Relaxed structures from a DFT study of gaseous GeF(OH); name: fluoro(hydroxo)germanium

They can include metastable forms and fragments. An ion may have rearranged or come apart. Learned potentials proposed many of the starting structures.

The neutral form of GeF(OH) (1 F, 1 Ge, 1 H and 1 O atoms, singlet), relaxed in ωB97X-D3(BJ):
4
pbc="F F F"
Ge -0.99 0.507 0.25
F 0.417 1.527 -0.081
O -0.181 -1.052 0.03
H 0.754 -0.983 -0.199

The cation of GeF(OH) (1 F, 1 Ge, 1 H and 1 O atoms, charge +1, doublet), relaxed in ωB97X-D3(BJ):
4
pbc="F F F"
Ge 0.557 -0.167 -0.607
F 0.638 1.332 -1.363
O -0.529 -0.176 0.726
H -0.666 -0.989 1.245

The anion of GeF(OH) (1 F, 1 Ge, 1 H and 1 O atoms, charge -1, doublet), relaxed in ωB97X-D3(BJ):
4
pbc="F F F"
Ge -1.079 0.463 0.264
F 0.414 1.512 -0.111
O -0.117 -1.125 0.027
H 0.782 -0.85 -0.18
